Relaxed structures from a DFT study of an adlayer of BH on Rh(211)

They can include metastable forms and reference structures, such as a clean host or a free molecule. Learned potentials proposed many of the starting structures, and made any amorphous part.

A slab (BHRh72), relaxed in rev-vdW-DF2 with the first 36 atoms held:
74
Lattice="10.4379 0 0 -2.0876 10.227 0 0 0 25" pbc="T T F"
Rh 9.394 0.852 6
Rh 7.307 2.557 6
Rh 5.219 4.261 6
Rh 3.131 5.966 6
Rh 1.044 7.67 6
Rh -1.044 9.375 6
Rh 3.479 0 6.778
Rh 1.392 1.704 6.778
Rh -0.696 3.409 6.778
Rh 7.654 5.114 6.778
Rh 5.567 6.818 6.778
Rh 3.479 8.523 6.778
Rh 5.915 0.852 7.556
Rh 3.827 2.557 7.556
Rh 1.74 4.261 7.556
Rh -0.348 5.966 7.556
Rh 8.002 7.67 7.556
Rh 5.915 9.375 7.556
Rh 0 0 8.334
Rh 8.35 1.704 8.334
Rh 6.263 3.409 8.334
Rh 4.175 5.114 8.334
Rh 2.088 6.818 8.334
Rh 0 8.523 8.334
Rh 2.436 0.852 9.112
Rh 0.348 2.557 9.112
Rh 8.698 4.261 9.112
Rh 6.611 5.966 9.112
Rh 4.523 7.67 9.112
Rh 2.436 9.375 9.112
Rh 6.959 0 9.89
Rh 4.871 1.704 9.89
Rh 2.783 3.409 9.89
Rh 0.696 5.114 9.89
Rh -1.392 6.818 9.89
Rh 6.959 8.523 9.89
Rh 7.302 2.537 10.635
Rh 3.113 5.957 10.635
Rh 9.383 0.837 10.656
Rh 5.207 4.247 10.652
Rh 1.031 7.656 10.656
Rh -1.058 9.357 10.657
Rh 1.37 1.679 11.4
Rh 9.724 3.387 11.393
Rh 7.629 5.084 11.403
Rh 5.543 6.787 11.403
Rh 3.461 8.5 11.393
Rh 1.371 10.2 11.4
Rh 5.91 0.859 12.183
Rh 3.818 2.546 12.167
Rh 1.747 4.258 12.183
Rh -0.347 5.962 12.18
Rh 7.994 7.66 12.182
Rh 5.911 9.375 12.18
Rh 0.002 0 13.042
Rh 8.341 1.708 13.032
Rh 2.093 6.81 13.032
Rh 0 8.524 13.042
Rh 6.277 3.418 13.068
Rh 4.182 5.129 13.068
Rh 2.433 0.85 13.697
Rh 0.32 2.538 13.688
Rh 8.711 4.254 13.7
Rh 6.615 5.971 13.728
Rh 4.514 7.682 13.7
Rh 2.422 9.344 13.688
Rh 4.856 1.694 14.434
Rh 2.777 3.393 14.434
Rh 0.669 5.059 14.414
Rh 9.025 6.781 14.416
Rh 6.926 8.495 14.416
Rh 4.823 10.189 14.414
B 4.928 3.904 14.657
H 5.221 4.263 15.786

A slab (BHRh72), relaxed in rev-vdW-DF2 with the first 36 atoms held:
74
Lattice="10.4379 0 0 -2.0876 10.227 0 0 0 25" pbc="T T F"
Rh 9.394 0.852 6
Rh 7.307 2.557 6
Rh 5.219 4.261 6
Rh 3.131 5.966 6
Rh 1.044 7.67 6
Rh -1.044 9.375 6
Rh 3.479 0 6.778
Rh 1.392 1.704 6.778
Rh -0.696 3.409 6.778
Rh 7.654 5.114 6.778
Rh 5.567 6.818 6.778
Rh 3.479 8.523 6.778
Rh 5.915 0.852 7.556
Rh 3.827 2.557 7.556
Rh 1.74 4.261 7.556
Rh -0.348 5.966 7.556
Rh 8.002 7.67 7.556
Rh 5.915 9.375 7.556
Rh 0 0 8.334
Rh 8.35 1.704 8.334
Rh 6.263 3.409 8.334
Rh 4.175 5.114 8.334
Rh 2.088 6.818 8.334
Rh 0 8.523 8.334
Rh 2.436 0.852 9.112
Rh 0.348 2.557 9.112
Rh 8.698 4.261 9.112
Rh 6.611 5.966 9.112
Rh 4.523 7.67 9.112
Rh 2.436 9.375 9.112
Rh 6.959 0 9.89
Rh 4.871 1.704 9.89
Rh 2.783 3.409 9.89
Rh 0.696 5.114 9.89
Rh -1.392 6.818 9.89
Rh 6.959 8.523 9.89
Rh 9.388 0.844 10.651
Rh 7.296 2.54 10.655
Rh 5.214 4.249 10.655
Rh 3.12 5.958 10.655
Rh 1.029 7.657 10.655
Rh -1.051 9.367 10.651
Rh 1.373 1.681 11.393
Rh 9.72 3.386 11.396
Rh 7.627 5.088 11.394
Rh 5.55 6.797 11.402
Rh 3.46 8.49 11.394
Rh 1.374 10.201 11.396
Rh 5.912 0.844 12.173
Rh 3.824 2.556 12.18
Rh 1.74 4.258 12.18
Rh -0.355 5.962 12.173
Rh 7.994 7.678 12.173
Rh 5.924 9.369 12.173
Rh 8.352 1.699 13.038
Rh 6.271 3.386 13.027
Rh 2.063 6.822 13.027
Rh -0.006 8.523 13.038
Rh 8.348 10.224 13.044
Rh 4.15 5.083 13.054
Rh 2.423 0.84 13.693
Rh 0.339 2.543 13.693
Rh 8.687 4.249 13.697
Rh 2.425 9.362 13.697
Rh 6.638 5.945 13.767
Rh 4.497 7.693 13.767
Rh 4.833 1.657 14.412
Rh 2.735 3.349 14.433
Rh 0.657 5.066 14.412
Rh 9.022 6.777 14.413
Rh 6.95 8.512 14.426
Rh 4.835 10.196 14.413
B 4.83 5.917 14.811
H 4.651 5.7 15.985

A slab (BHRh72), relaxed in rev-vdW-DF2 with the first 36 atoms held:
74
Lattice="10.4379 0 0 -2.0876 10.227 0 0 0 25" pbc="T T F"
Rh 9.394 0.852 6
Rh 7.307 2.557 6
Rh 5.219 4.261 6
Rh 3.131 5.966 6
Rh 1.044 7.67 6
Rh -1.044 9.375 6
Rh 3.479 0 6.778
Rh 1.392 1.704 6.778
Rh -0.696 3.409 6.778
Rh 7.654 5.114 6.778
Rh 5.567 6.818 6.778
Rh 3.479 8.523 6.778
Rh 5.915 0.852 7.556
Rh 3.827 2.557 7.556
Rh 1.74 4.261 7.556
Rh -0.348 5.966 7.556
Rh 8.002 7.67 7.556
Rh 5.915 9.375 7.556
Rh 0 0 8.334
Rh 8.35 1.704 8.334
Rh 6.263 3.409 8.334
Rh 4.175 5.114 8.334
Rh 2.088 6.818 8.334
Rh 0 8.523 8.334
Rh 2.436 0.852 9.112
Rh 0.348 2.557 9.112
Rh 8.698 4.261 9.112
Rh 6.611 5.966 9.112
Rh 4.523 7.67 9.112
Rh 2.436 9.375 9.112
Rh 6.959 0 9.89
Rh 4.871 1.704 9.89
Rh 2.783 3.409 9.89
Rh 0.696 5.114 9.89
Rh -1.392 6.818 9.89
Rh 6.959 8.523 9.89
Rh 7.296 2.536 10.638
Rh 5.208 4.248 10.643
Rh 3.114 5.951 10.638
Rh 9.384 0.836 10.653
Rh 1.03 7.657 10.653
Rh -1.058 9.357 10.655
Rh 1.377 1.681 11.405
Rh 9.722 3.384 11.392
Rh 7.631 5.088 11.401
Rh 5.547 6.79 11.401
Rh 3.459 8.498 11.392
Rh 1.371 10.208 11.405
Rh 5.912 0.846 12.18
Rh 3.819 2.547 12.192
Rh 1.734 4.257 12.18
Rh -0.35 5.964 12.175
Rh 7.998 7.665 12.179
Rh 5.914 9.373 12.175
Rh 8.343 1.698 13.029
Rh 2.082 6.81 13.029
Rh -0.003 8.521 13.038
Rh 8.349 10.224 13.038
Rh 6.334 3.408 13.051
Rh 4.16 5.183 13.051
Rh 2.406 0.816 13.711
Rh 0.317 2.529 13.68
Rh 8.718 4.262 13.704
Rh 6.631 5.99 13.718
Rh 4.519 7.69 13.704
Rh 2.414 9.339 13.68
B 4.69 3.614 14.227
Rh 0.66 5.07 14.42
Rh 9.033 6.782 14.418
Rh 6.926 8.502 14.418
Rh 4.836 10.183 14.42
Rh 4.864 1.583 14.538
Rh 2.666 3.378 14.538
H 4.207 3.021 15.504

A slab (B4H4Rh72), relaxed in rev-vdW-DF2 with the first 36 atoms held:
80
Lattice="10.4379 0 0 -2.0876 10.227 0 0 0 25" pbc="T T F"
Rh 9.394 0.852 6
Rh 7.307 2.557 6
Rh 5.219 4.261 6
Rh 3.131 5.966 6
Rh 1.044 7.67 6
Rh -1.044 9.375 6
Rh 3.479 0 6.778
Rh 1.392 1.704 6.778
Rh -0.696 3.409 6.778
Rh 7.654 5.114 6.778
Rh 5.567 6.818 6.778
Rh 3.479 8.523 6.778
Rh 5.915 0.852 7.556
Rh 3.827 2.557 7.556
Rh 1.74 4.261 7.556
Rh -0.348 5.966 7.556
Rh 8.002 7.67 7.556
Rh 5.915 9.375 7.556
Rh 0 0 8.334
Rh 8.35 1.704 8.334
Rh 6.263 3.409 8.334
Rh 4.175 5.114 8.334
Rh 2.088 6.818 8.334
Rh 0 8.523 8.334
Rh 2.436 0.852 9.112
Rh 0.348 2.557 9.112
Rh 8.698 4.261 9.112
Rh 6.611 5.966 9.112
Rh 4.523 7.67 9.112
Rh 2.436 9.375 9.112
Rh 6.959 0 9.89
Rh 4.871 1.704 9.89
Rh 2.783 3.409 9.89
Rh 0.696 5.114 9.89
Rh -1.392 6.818 9.89
Rh 6.959 8.523 9.89
Rh 9.38 0.834 10.605
Rh 7.295 2.533 10.633
Rh 5.199 4.245 10.632
Rh 3.117 5.948 10.605
Rh 1.032 7.647 10.633
Rh -1.064 9.359 10.632
Rh 1.369 1.677 11.405
Rh 9.72 3.381 11.405
Rh 7.624 5.075 11.424
Rh 5.544 6.79 11.405
Rh 3.457 8.494 11.405
Rh 1.361 10.189 11.424
Rh 5.904 0.843 12.184
Rh 3.821 2.544 12.184
Rh 1.746 4.269 12.194
Rh -0.358 5.957 12.184
Rh 7.996 7.658 12.184
Rh 5.922 9.383 12.194
Rh 0.007 0.016 13.041
Rh 8.365 1.714 13.04
Rh 4.182 5.13 13.04
Rh 2.103 6.827 13.04
Rh 6.289 3.441 13.08
Rh 0.027 8.554 13.08
Rh 2.423 0.879 13.742
Rh 0.337 2.542 13.698
Rh 8.727 4.254 13.742
Rh 6.598 5.992 13.742
Rh 4.512 7.656 13.698
Rh 2.465 9.367 13.742
Rh 6.961 0.005 14.441
Rh 2.788 3.412 14.441
Rh 0.698 5.118 14.441
Rh 6.964 8.525 14.441
Rh 4.9 1.739 14.462
Rh -1.363 6.852 14.462
B 7.087 2.2 14.679
B 4.914 3.974 14.679
B 0.824 7.313 14.679
B -1.349 9.088 14.679
H 7.443 2.572 15.782
H 5.208 4.398 15.782
H 1.181 7.686 15.782
H -1.055 9.512 15.782

A slab (B4H4Rh72), relaxed in rev-vdW-DF2 with the first 36 atoms held:
80
Lattice="10.4379 0 0 -2.0876 10.227 0 0 0 25" pbc="T T F"
Rh 9.394 0.852 6
Rh 7.307 2.557 6
Rh 5.219 4.261 6
Rh 3.131 5.966 6
Rh 1.044 7.67 6
Rh -1.044 9.375 6
Rh 3.479 0 6.778
Rh 1.392 1.704 6.778
Rh -0.696 3.409 6.778
Rh 7.654 5.114 6.778
Rh 5.567 6.818 6.778
Rh 3.479 8.523 6.778
Rh 5.915 0.852 7.556
Rh 3.827 2.557 7.556
Rh 1.74 4.261 7.556
Rh -0.348 5.966 7.556
Rh 8.002 7.67 7.556
Rh 5.915 9.375 7.556
Rh 0 0 8.334
Rh 8.35 1.704 8.334
Rh 6.263 3.409 8.334
Rh 4.175 5.114 8.334
Rh 2.088 6.818 8.334
Rh 0 8.523 8.334
Rh 2.436 0.852 9.112
Rh 0.348 2.557 9.112
Rh 8.698 4.261 9.112
Rh 6.611 5.966 9.112
Rh 4.523 7.67 9.112
Rh 2.436 9.375 9.112
Rh 6.959 0 9.89
Rh 4.871 1.704 9.89
Rh 2.783 3.409 9.89
Rh 0.696 5.114 9.89
Rh -1.392 6.818 9.89
Rh 6.959 8.523 9.89
Rh 9.368 0.835 10.615
Rh 7.291 2.538 10.64
Rh 5.207 4.232 10.615
Rh 3.126 5.944 10.624
Rh 1.028 7.651 10.612
Rh -1.064 9.365 10.624
Rh 1.368 1.676 11.406
Rh 9.718 3.385 11.41
Rh 7.635 5.085 11.41
Rh 5.544 6.788 11.406
Rh 3.453 8.493 11.422
Rh 1.368 10.195 11.422
Rh 5.903 0.837 12.203
Rh 3.813 2.558 12.196
Rh 1.731 4.264 12.176
Rh -0.349 5.964 12.187
Rh 8.007 7.662 12.176
Rh 5.918 9.361 12.196
Rh 0.005 0.011 13.029
Rh 8.433 1.706 13.042
Rh 6.248 3.49 13.042
Rh 4.185 5.12 13.029
Rh 2.105 6.841 13.051
Rh 0.019 8.544 13.051
Rh 2.412 0.835 13.723
Rh 0.372 2.577 13.718
Rh 8.708 4.273 13.716
Rh 6.625 5.994 13.718
Rh 4.511 7.644 13.723
Rh 2.428 9.365 13.774
B 6.792 1.927 14.225
Rh 2.775 3.433 14.442
Rh 6.984 8.519 14.442
Rh 4.767 1.7 14.55
Rh 0.728 5.157 14.461
Rh -1.356 6.858 14.461
Rh 4.888 10.124 14.55
B 2.921 5.621 14.674
B 0.809 7.383 14.691
B -1.34 9.099 14.674
H 6.327 1.357 15.502
H 3.288 6.028 15.761
H 1.169 7.823 15.767
H -1.015 9.54 15.761

A slab (B4H4Rh72), relaxed in rev-vdW-DF2 with the first 36 atoms held:
80
Lattice="10.4379 0 0 -2.0876 10.227 0 0 0 25" pbc="T T F"
Rh 9.394 0.852 6
Rh 7.307 2.557 6
Rh 5.219 4.261 6
Rh 3.131 5.966 6
Rh 1.044 7.67 6
Rh -1.044 9.375 6
Rh 3.479 0 6.778
Rh 1.392 1.704 6.778
Rh -0.696 3.409 6.778
Rh 7.654 5.114 6.778
Rh 5.567 6.818 6.778
Rh 3.479 8.523 6.778
Rh 5.915 0.852 7.556
Rh 3.827 2.557 7.556
Rh 1.74 4.261 7.556
Rh -0.348 5.966 7.556
Rh 8.002 7.67 7.556
Rh 5.915 9.375 7.556
Rh 0 0 8.334
Rh 8.35 1.704 8.334
Rh 6.263 3.409 8.334
Rh 4.175 5.114 8.334
Rh 2.088 6.818 8.334
Rh 0 8.523 8.334
Rh 2.436 0.852 9.112
Rh 0.348 2.557 9.112
Rh 8.698 4.261 9.112
Rh 6.611 5.966 9.112
Rh 4.523 7.67 9.112
Rh 2.436 9.375 9.112
Rh 6.959 0 9.89
Rh 4.871 1.704 9.89
Rh 2.783 3.409 9.89
Rh 0.696 5.114 9.89
Rh -1.392 6.818 9.89
Rh 6.959 8.523 9.89
Rh 9.375 0.834 10.611
Rh 7.291 2.538 10.649
Rh 5.205 4.239 10.611
Rh 3.126 5.944 10.627
Rh 1.027 7.65 10.615
Rh -1.064 9.365 10.627
Rh 1.37 1.677 11.407
Rh 9.717 3.38 11.414
Rh 7.631 5.083 11.414
Rh 5.544 6.791 11.407
Rh 3.453 8.487 11.418
Rh 1.362 10.194 11.418
Rh 5.903 0.838 12.177
Rh 3.828 2.559 12.198
Rh 1.734 4.262 12.179
Rh -0.352 5.96 12.19
Rh 8.004 7.665 12.179
Rh 5.917 9.376 12.198
Rh 0.002 0.02 13.036
Rh 4.194 5.12 13.036
Rh 8.374 1.718 13.056
Rh 6.271 3.435 13.056
Rh 2.107 6.848 13.059
Rh 0.026 8.548 13.059
Rh 2.412 0.845 13.736
Rh 0.367 2.567 13.712
Rh 8.691 4.253 13.729
Rh 6.617 5.987 13.713
Rh 4.521 7.646 13.736
Rh 2.46 9.405 13.757
Rh 6.966 0.013 14.441
Rh 4.882 1.714 14.441
Rh 2.779 3.421 14.436
Rh 6.971 8.521 14.436
Rh 0.727 5.153 14.459
Rh -1.36 6.856 14.459
B 7.035 2.224 14.658
B 2.919 5.617 14.669
B 0.8 7.372 14.697
B -1.343 9.097 14.669
H 7.346 2.605 15.775
H 3.28 6.012 15.764
H 1.151 7.801 15.779
H -1.028 9.529 15.764

A slab (B4H4Rh72), relaxed in rev-vdW-DF2 with the first 36 atoms held:
80
Lattice="10.4379 0 0 -2.0876 10.227 0 0 0 25" pbc="T T F"
Rh 9.394 0.852 6
Rh 7.307 2.557 6
Rh 5.219 4.261 6
Rh 3.131 5.966 6
Rh 1.044 7.67 6
Rh -1.044 9.375 6
Rh 3.479 0 6.778
Rh 1.392 1.704 6.778
Rh -0.696 3.409 6.778
Rh 7.654 5.114 6.778
Rh 5.567 6.818 6.778
Rh 3.479 8.523 6.778
Rh 5.915 0.852 7.556
Rh 3.827 2.557 7.556
Rh 1.74 4.261 7.556
Rh -0.348 5.966 7.556
Rh 8.002 7.67 7.556
Rh 5.915 9.375 7.556
Rh 0 0 8.334
Rh 8.35 1.704 8.334
Rh 6.263 3.409 8.334
Rh 4.175 5.114 8.334
Rh 2.088 6.818 8.334
Rh 0 8.523 8.334
Rh 2.436 0.852 9.112
Rh 0.348 2.557 9.112
Rh 8.698 4.261 9.112
Rh 6.611 5.966 9.112
Rh 4.523 7.67 9.112
Rh 2.436 9.375 9.112
Rh 6.959 0 9.89
Rh 4.871 1.704 9.89
Rh 2.783 3.409 9.89
Rh 0.696 5.114 9.89
Rh -1.392 6.818 9.89
Rh 6.959 8.523 9.89
Rh 9.381 0.827 10.61
Rh 7.296 2.534 10.629
Rh 5.2 4.246 10.629
Rh 3.117 5.949 10.601
Rh 1.027 7.646 10.638
Rh -1.062 9.359 10.627
Rh 1.376 1.682 11.401
Rh 9.718 3.379 11.407
Rh 7.624 5.083 11.43
Rh 5.551 6.794 11.409
Rh 3.454 8.495 11.404
Rh 1.361 10.19 11.424
Rh 5.901 0.85 12.182
Rh 3.825 2.55 12.18
Rh 1.75 4.269 12.188
Rh -0.359 5.943 12.179
Rh 7.991 7.66 12.209
Rh 5.903 9.383 12.191
Rh -0.013 0.075 13.028
Rh 8.36 1.717 13.036
Rh 4.178 5.129 13.029
Rh 2.105 6.821 13.041
Rh 6.289 3.433 13.071
Rh 0.068 8.537 13.08
Rh 2.441 0.901 13.728
Rh 0.345 2.553 13.702
Rh 8.719 4.258 13.741
Rh 4.508 7.644 13.683
Rh 2.467 9.376 13.746
Rh 6.569 5.953 13.76
B -1.61 8.772 14.245
Rh 6.952 0.022 14.445
Rh 2.793 3.42 14.44
Rh 0.719 5.112 14.439
Rh 4.899 1.743 14.46
Rh -1.331 6.753 14.558
Rh 6.831 8.514 14.559
B 7.09 2.205 14.681
B 4.924 3.986 14.669
B 0.863 7.299 14.703
H 8.375 8.207 15.519
H 7.451 2.594 15.777
H 5.23 4.417 15.768
H 1.233 7.707 15.787

A slab (B6H6Rh72), relaxed in rev-vdW-DF2 with the first 36 atoms held:
84
Lattice="10.4379 0 0 -2.0876 10.227 0 0 0 25" pbc="T T F"
Rh 9.394 0.852 6
Rh 7.307 2.557 6
Rh 5.219 4.261 6
Rh 3.131 5.966 6
Rh 1.044 7.67 6
Rh -1.044 9.375 6
Rh 3.479 0 6.778
Rh 1.392 1.704 6.778
Rh -0.696 3.409 6.778
Rh 7.654 5.114 6.778
Rh 5.567 6.818 6.778
Rh 3.479 8.523 6.778
Rh 5.915 0.852 7.556
Rh 3.827 2.557 7.556
Rh 1.74 4.261 7.556
Rh -0.348 5.966 7.556
Rh 8.002 7.67 7.556
Rh 5.915 9.375 7.556
Rh 0 0 8.334
Rh 8.35 1.704 8.334
Rh 6.263 3.409 8.334
Rh 4.175 5.114 8.334
Rh 2.088 6.818 8.334
Rh 0 8.523 8.334
Rh 2.436 0.852 9.112
Rh 0.348 2.557 9.112
Rh 8.698 4.261 9.112
Rh 6.611 5.966 9.112
Rh 4.523 7.67 9.112
Rh 2.436 9.375 9.112
Rh 6.959 0 9.89
Rh 4.871 1.704 9.89
Rh 2.783 3.409 9.89
Rh 0.696 5.114 9.89
Rh -1.392 6.818 9.89
Rh 6.959 8.523 9.89
Rh 9.376 0.831 10.607
Rh 7.289 2.536 10.607
Rh 5.201 4.24 10.607
Rh 3.114 5.945 10.607
Rh 1.026 7.649 10.607
Rh -1.061 9.354 10.607
Rh 1.365 1.674 11.427
Rh 9.716 3.378 11.427
Rh 7.628 5.083 11.427
Rh 5.54 6.787 11.427
Rh 3.453 8.492 11.427
Rh 1.365 10.196 11.427
Rh 5.912 0.85 12.194
Rh 3.825 2.555 12.194
Rh 1.737 4.26 12.194
Rh -0.351 5.964 12.194
Rh 8 7.668 12.194
Rh 5.912 9.373 12.194
Rh 0.026 0.034 13.038
Rh 8.377 1.738 13.038
Rh 6.289 3.443 13.038
Rh 4.201 5.147 13.038
Rh 2.114 6.852 13.038
Rh 0.026 8.556 13.038
Rh 2.443 0.864 13.757
Rh 0.356 2.568 13.757
Rh 8.706 4.273 13.758
Rh 6.618 5.977 13.757
Rh 4.531 7.682 13.757
Rh 2.443 9.386 13.758
Rh 7.005 0.059 14.462
Rh 4.918 1.764 14.462
Rh 2.83 3.468 14.462
Rh 0.743 5.173 14.462
Rh -1.345 6.877 14.462
Rh 7.005 8.582 14.462
B 9.163 0.571 14.688
B 7.075 2.276 14.688
B 4.988 3.98 14.688
B 2.9 5.685 14.688
B 0.813 7.389 14.688
B -1.275 9.094 14.688
H 9.547 1.041 15.744
H 7.459 2.746 15.744
H 5.372 4.45 15.744
H 3.284 6.155 15.744
H 1.197 7.859 15.744
H -0.891 9.564 15.744

A slab (B6H6Rh72), relaxed in rev-vdW-DF2 with the first 36 atoms held:
84
Lattice="10.4379 0 0 -2.0876 10.227 0 0 0 25" pbc="T T F"
Rh 9.394 0.852 6
Rh 7.307 2.557 6
Rh 5.219 4.261 6
Rh 3.131 5.966 6
Rh 1.044 7.67 6
Rh -1.044 9.375 6
Rh 3.479 0 6.778
Rh 1.392 1.704 6.778
Rh -0.696 3.409 6.778
Rh 7.654 5.114 6.778
Rh 5.567 6.818 6.778
Rh 3.479 8.523 6.778
Rh 5.915 0.852 7.556
Rh 3.827 2.557 7.556
Rh 1.74 4.261 7.556
Rh -0.348 5.966 7.556
Rh 8.002 7.67 7.556
Rh 5.915 9.375 7.556
Rh 0 0 8.334
Rh 8.35 1.704 8.334
Rh 6.263 3.409 8.334
Rh 4.175 5.114 8.334
Rh 2.088 6.818 8.334
Rh 0 8.523 8.334
Rh 2.436 0.852 9.112
Rh 0.348 2.557 9.112
Rh 8.698 4.261 9.112
Rh 6.611 5.966 9.112
Rh 4.523 7.67 9.112
Rh 2.436 9.375 9.112
Rh 6.959 0 9.89
Rh 4.871 1.704 9.89
Rh 2.783 3.409 9.89
Rh 0.696 5.114 9.89
Rh -1.392 6.818 9.89
Rh 6.959 8.523 9.89
Rh 9.377 0.832 10.609
Rh 7.299 2.529 10.627
Rh 5.203 4.238 10.611
Rh 3.12 5.952 10.606
Rh 1.025 7.65 10.611
Rh -1.069 9.361 10.627
Rh 1.372 1.681 11.413
Rh 9.723 3.385 11.413
Rh 7.624 5.074 11.426
Rh 5.548 6.792 11.431
Rh 3.458 8.498 11.431
Rh 1.36 10.19 11.426
Rh 5.9 0.833 12.178
Rh 3.822 2.55 12.19
Rh 1.743 4.265 12.184
Rh -0.353 5.96 12.19
Rh 7.986 7.652 12.178
Rh 5.921 9.382 12.205
Rh 0.004 0.032 13.035
Rh 8.381 1.715 13.035
Rh 6.289 3.43 13.048
Rh 4.203 5.133 13.04
Rh 2.102 6.849 13.04
Rh 0.016 8.553 13.048
Rh 2.422 0.863 13.749
Rh 0.357 2.568 13.713
Rh 8.712 4.25 13.749
Rh 6.634 5.961 13.754
Rh 4.486 7.625 13.823
Rh 2.426 9.396 13.754
Rh 6.944 0.07 14.49
Rh 4.903 1.759 14.463
Rh 2.817 3.457 14.458
Rh 0.736 5.155 14.458
Rh -1.345 6.86 14.463
Rh 7.03 8.522 14.49
B 7.126 2.259 14.676
B 4.986 3.965 14.691
B 2.905 5.688 14.681
B 0.8 7.383 14.691
B -1.299 9.138 14.676
B 5.226 8.531 15.509
H 7.469 2.674 15.768
H 5.349 4.417 15.759
H 3.229 6.085 15.783
H 1.171 7.829 15.759
H -0.961 9.558 15.768
H 5.077 8.348 16.694

A slab (B6H6Rh72), relaxed in rev-vdW-DF2 with the first 36 atoms held:
84
Lattice="10.4379 0 0 -2.0876 10.227 0 0 0 25" pbc="T T F"
Rh 9.394 0.852 6
Rh 7.307 2.557 6
Rh 5.219 4.261 6
Rh 3.131 5.966 6
Rh 1.044 7.67 6
Rh -1.044 9.375 6
Rh 3.479 0 6.778
Rh 1.392 1.704 6.778
Rh -0.696 3.409 6.778
Rh 7.654 5.114 6.778
Rh 5.567 6.818 6.778
Rh 3.479 8.523 6.778
Rh 5.915 0.852 7.556
Rh 3.827 2.557 7.556
Rh 1.74 4.261 7.556
Rh -0.348 5.966 7.556
Rh 8.002 7.67 7.556
Rh 5.915 9.375 7.556
Rh 0 0 8.334
Rh 8.35 1.704 8.334
Rh 6.263 3.409 8.334
Rh 4.175 5.114 8.334
Rh 2.088 6.818 8.334
Rh 0 8.523 8.334
Rh 2.436 0.852 9.112
Rh 0.348 2.557 9.112
Rh 8.698 4.261 9.112
Rh 6.611 5.966 9.112
Rh 4.523 7.67 9.112
Rh 2.436 9.375 9.112
Rh 6.959 0 9.89
Rh 4.871 1.704 9.89
Rh 2.783 3.409 9.89
Rh 0.696 5.114 9.89
Rh -1.392 6.818 9.89
Rh 6.959 8.523 9.89
Rh 9.37 0.839 10.628
Rh 7.293 2.54 10.608
Rh 5.21 4.235 10.628
Rh 3.117 5.941 10.608
Rh 1.03 7.654 10.606
Rh -1.065 9.355 10.608
Rh 1.359 1.668 11.427
Rh 9.731 3.387 11.417
Rh 7.635 5.099 11.417
Rh 5.538 6.778 11.427
Rh 3.454 8.495 11.419
Rh 1.369 10.197 11.419
Rh 5.918 0.856 12.201
Rh 3.814 2.549 12.185
Rh 1.725 4.254 12.192
Rh -0.345 5.969 12.183
Rh 7.998 7.655 12.192
Rh 5.91 9.361 12.185
Rh 8.359 1.724 13.042
Rh 6.28 3.422 13.043
Rh 2.11 6.845 13.029
Rh 0.022 8.55 13.03
Rh 0.025 0.026 13.052
Rh 4.196 5.143 13.052
Rh 0.346 2.553 13.74
Rh 6.607 5.963 13.74
Rh 2.457 0.865 13.761
Rh 8.666 4.222 13.753
Rh 4.531 7.694 13.761
Rh 2.425 9.362 13.762
Rh 6.972 0.006 14.441
Rh 4.874 1.718 14.441
Rh 2.826 3.457 14.464
Rh 0.763 5.16 14.516
Rh -1.36 6.894 14.516
Rh 6.997 8.574 14.464
B 9.096 0.572 14.68
B 5.004 3.912 14.68
B 2.926 5.696 14.691
B 0.851 7.434 14.664
B -1.268 9.12 14.691
B 9.337 5.043 15.482
H 1.239 7.909 15.717
H 9.424 1.018 15.764
H 5.375 4.323 15.765
H 3.286 6.142 15.763
H -0.903 9.562 15.764
H 9.154 4.819 16.655

A slab (B6H6Rh72), relaxed in rev-vdW-DF2 with the first 36 atoms held:
84
Lattice="10.4379 0 0 -2.0876 10.227 0 0 0 25" pbc="T T F"
Rh 9.394 0.852 6
Rh 7.307 2.557 6
Rh 5.219 4.261 6
Rh 3.131 5.966 6
Rh 1.044 7.67 6
Rh -1.044 9.375 6
Rh 3.479 0 6.778
Rh 1.392 1.704 6.778
Rh -0.696 3.409 6.778
Rh 7.654 5.114 6.778
Rh 5.567 6.818 6.778
Rh 3.479 8.523 6.778
Rh 5.915 0.852 7.556
Rh 3.827 2.557 7.556
Rh 1.74 4.261 7.556
Rh -0.348 5.966 7.556
Rh 8.002 7.67 7.556
Rh 5.915 9.375 7.556
Rh 0 0 8.334
Rh 8.35 1.704 8.334
Rh 6.263 3.409 8.334
Rh 4.175 5.114 8.334
Rh 2.088 6.818 8.334
Rh 0 8.523 8.334
Rh 2.436 0.852 9.112
Rh 0.348 2.557 9.112
Rh 8.698 4.261 9.112
Rh 6.611 5.966 9.112
Rh 4.523 7.67 9.112
Rh 2.436 9.375 9.112
Rh 6.959 0 9.89
Rh 4.871 1.704 9.89
Rh 2.783 3.409 9.89
Rh 0.696 5.114 9.89
Rh -1.392 6.818 9.89
Rh 6.959 8.523 9.89
Rh 9.369 0.838 10.625
Rh 7.288 2.535 10.606
Rh 5.213 4.239 10.629
Rh 3.117 5.941 10.612
Rh 1.029 7.651 10.602
Rh -1.063 9.356 10.614
Rh 1.365 1.674 11.423
Rh 9.714 3.378 11.416
Rh 7.639 5.091 11.419
Rh 5.545 6.79 11.432
Rh 3.45 8.486 11.422
Rh 1.368 10.197 11.419
Rh 5.917 0.852 12.201
Rh 3.818 2.55 12.185
Rh 1.732 4.256 12.191
Rh -0.356 5.964 12.183
Rh 8 7.665 12.189
Rh 5.908 9.354 12.181
Rh 0.028 0.03 13.05
Rh 8.36 1.72 13.03
Rh 6.289 3.414 13.04
Rh 2.105 6.841 13.033
Rh 0.014 8.555 13.032
Rh 4.191 5.144 13.056
Rh 0.337 2.566 13.746
Rh 8.715 4.253 13.708
Rh 2.455 0.863 13.767
Rh 6.583 5.907 13.817
Rh 4.517 7.702 13.756
Rh 2.428 9.367 13.753
Rh 6.976 0.014 14.441
Rh 4.873 1.721 14.442
Rh 2.816 3.45 14.46
Rh 0.74 5.162 14.464
Rh -1.325 6.86 14.517
Rh 6.988 8.593 14.516
B 9.108 0.609 14.677
B 5.018 3.926 14.668
B 2.893 5.674 14.695
B 0.837 7.405 14.683
B -1.237 9.142 14.673
B 7.276 6.776 15.519
H -0.858 9.594 15.738
H 9.426 1.048 15.768
H 5.33 4.255 15.798
H 3.257 6.127 15.762
H 1.209 7.854 15.751
H 7.118 6.583 16.701
